Relaxed structures: InAs/In0.6875Al0.3125As0.75Sb0.25 on In0.625Al0.375As(001)

Each layer is strained to the substrate's lattice, and an alloy is one quasirandom cell.

A superlattice of the two layers (Al6As42In42Sb6), relaxed in r2SCAN:
96
Lattice="8.3835 0 0 0 8.3835 0 0 0 37.4042" pbc="T T T"
In 0.039 4.192 0.807
In 4.149 4.213 0.815
In 0.03 8.37 0.811
In 4.16 8.35 0.776
As 6.288 4.195 2.325
As 6.278 8.371 2.322
As 2.092 4.199 2.409
As 2.105 8.368 2.388
In 2.099 2.086 3.937
In 6.284 2.091 3.886
In 6.289 6.284 3.901
In 2.093 6.29 3.96
As 4.206 2.093 5.474
As 8.37 2.092 5.472
As 4.207 6.285 5.483
As 8.367 6.287 5.491
In 4.199 0 7.036
In 8.379 0.003 7.043
In 4.197 4.187 7.037
In 8.381 4.184 7.043
As 2.101 0 8.594
As 6.285 0.001 8.6
As 2.102 4.189 8.599
As 6.285 4.189 8.602
In 2.108 2.092 10.163
In 6.281 2.093 10.156
In 2.106 6.29 10.161
In 6.283 6.289 10.154
As 4.201 2.086 11.734
As 8.381 2.095 11.701
As 4.201 6.299 11.732
As 8.381 6.289 11.704
In 4.215 0.001 13.317
In 8.374 0.002 13.258
In 4.211 4.193 13.279
In 8.372 4.19 13.255
As 2.076 0.006 14.82
As 2.089 4.188 14.794
As 6.323 0.004 14.88
As 6.303 4.191 14.852
In 2.071 6.278 16.346
In 2.072 2.109 16.364
In 6.329 2.11 16.441
In 6.329 6.277 16.432
As 4.166 2.092 17.908
As 4.162 6.295 17.889
As 0.047 2.177 18.03
As 0.051 6.212 18.01
Al 0.114 4.206 19.426
In 4.124 4.202 19.441
In 0.084 8.379 19.523
In 4.101 8.377 19.453
As 2.01 4.205 20.97
Sb 6.397 4.224 20.996
As 2.123 8.377 21.152
Sb 6.251 8.359 21.159
In 2.087 2.165 22.618
In 2.103 6.222 22.654
In 6.273 2.158 22.795
In 6.264 6.229 22.888
As 0.034 2.133 24.243
As 4.138 2.247 24.277
As 0.061 6.26 24.302
As 4.115 6.159 24.379
In 4.124 0.056 25.725
In 0.076 0.028 25.765
Al 4.17 4.153 25.822
In 8.379 4.173 25.87
As 2.204 4.076 27.276
As 6.157 4.16 27.336
As 2.109 0.138 27.371
Sb 6.282 0.011 27.457
In 2.165 6.274 28.699
Al 2.11 2.142 28.783
Al 6.17 6.136 28.813
Al 6.277 2.232 28.892
As 4.153 2.126 30.172
As 0.048 2.239 30.204
Sb 8.321 6.165 30.323
As 4.232 6.26 30.272
In 4.147 0.03 31.753
In 0.054 0.129 31.79
In 4.107 4.162 31.82
Al 0.119 4.056 31.865
As 2.11 0.013 33.394
Sb 6.377 4.13 33.397
As 2.018 4.152 33.387
Sb 6.277 0.043 33.488
In 2.064 6.278 34.946
In 2.096 2.08 34.999
In 6.308 6.248 35.151
In 6.269 2.12 35.263
As 0.056 6.282 36.642
As 4.132 6.262 36.59
As 0.065 2.088 36.669
As 4.108 2.107 36.683
